Relaxed structures: Pm-3m LaMg(110) on Cmcm ScGe(010)

2 cells of LaMg(110) on 3 of ScGe(010), with [001] along [100]; the film is strained by +1.1% and +0.6% in the plane and −0.5% along its normal. The learned potential PET-MAD placed the film on the substrate, for up to three pairs of terminations. DFT then relaxed up to 6 Å on each side of the interface, with the rest of the substrate held and the rest of the film rigid, and the same atoms of each slab alone.

The interface (18 Ge, 10 La, 10 Mg and 18 Sc atoms), relaxed in r2SCAN+rVV10:
56
Lattice="0 4.0087 0 -11.2747 0 0 0 0 40.32" pbc="T T F"
Sc -8.466 0.005 6.939
Sc -4.707 0.005 6.939
Sc -0.949 0.005 6.939
Ge -10.345 2.009 7.173
Ge -6.587 2.009 7.173
Ge -2.829 2.009 7.173
Ge -8.464 2.005 9.072
Ge -4.706 2.005 9.072
Ge -0.948 2.005 9.072
Sc -10.343 0 9.544
Sc -6.585 0 9.544
Sc -2.826 0 9.544
Sc -8.456 2.004 11.815
Sc -4.698 2.004 11.815
Sc -0.94 2.004 11.815
Ge -10.335 0 12.287
Ge -6.577 0 12.287
Ge -2.819 0 12.287
Ge -8.456 0 14.092
Ge -4.698 0 14.092
Ge -0.94 0 14.092
Sc -10.335 2.004 14.563
Sc -6.577 2.004 14.563
Sc -2.819 2.004 14.563
Sc -8.493 0.002 16.836
Sc -4.658 0.002 16.836
Sc -0.938 0.001 16.833
Ge -6.575 2.006 17.299
Ge -10.394 2.006 17.356
Ge -2.756 2.006 17.356
Ge -8.492 2.008 19.131
Ge -4.657 2.008 19.131
Sc -10.412 0.004 19.544
Sc -2.737 0.004 19.544
Sc -6.574 0.003 19.552
Ge -0.936 2.008 20.606
La -9.267 2.01 22.177
La -3.874 2.01 22.177
Mg -0.935 0.005 22.428
Mg -6.571 0.007 22.657
Mg -9.356 0.007 25.076
Mg -3.738 0.007 25.072
La -0.912 2.012 25.244
La -6.547 2.012 25.346
Mg -6.551 0.007 27.989
Mg -0.914 0.007 27.989
La -9.37 2.011 27.989
La -3.733 2.011 27.989
Mg -9.365 0.006 30.789
Mg -3.727 0.006 30.789
La -6.548 2.011 30.759
La -0.911 2.011 30.759
Mg -6.549 0.005 33.452
Mg -0.911 0.005 33.452
La -9.367 2.008 33.457
La -3.729 2.008 33.457

The strained slab of Pm-3m LaMg(110) alone (10 La and 10 Mg atoms), relaxed in r2SCAN+rVV10:
20
Lattice="0 4.0087 0 -11.2747 0 0 0 0 24" pbc="T T F"
Mg -6.542 0.012 6.425
Mg -0.904 0.012 6.425
La -9.36 2.015 6.567
La -3.722 2.015 6.567
Mg -9.361 0.012 9.248
Mg -3.724 0.012 9.248
La -6.543 2.016 9.194
La -0.905 2.016 9.194
Mg -6.543 0.013 11.999
Mg -0.906 0.013 11.999
La -9.362 2.017 11.999
La -3.725 2.017 11.999
Mg -9.357 0.012 14.8
Mg -3.719 0.012 14.8
La -6.54 2.017 14.77
La -0.903 2.017 14.77
Mg -6.541 0.01 17.462
Mg -0.903 0.01 17.462
La -9.359 2.014 17.468
La -3.721 2.014 17.468
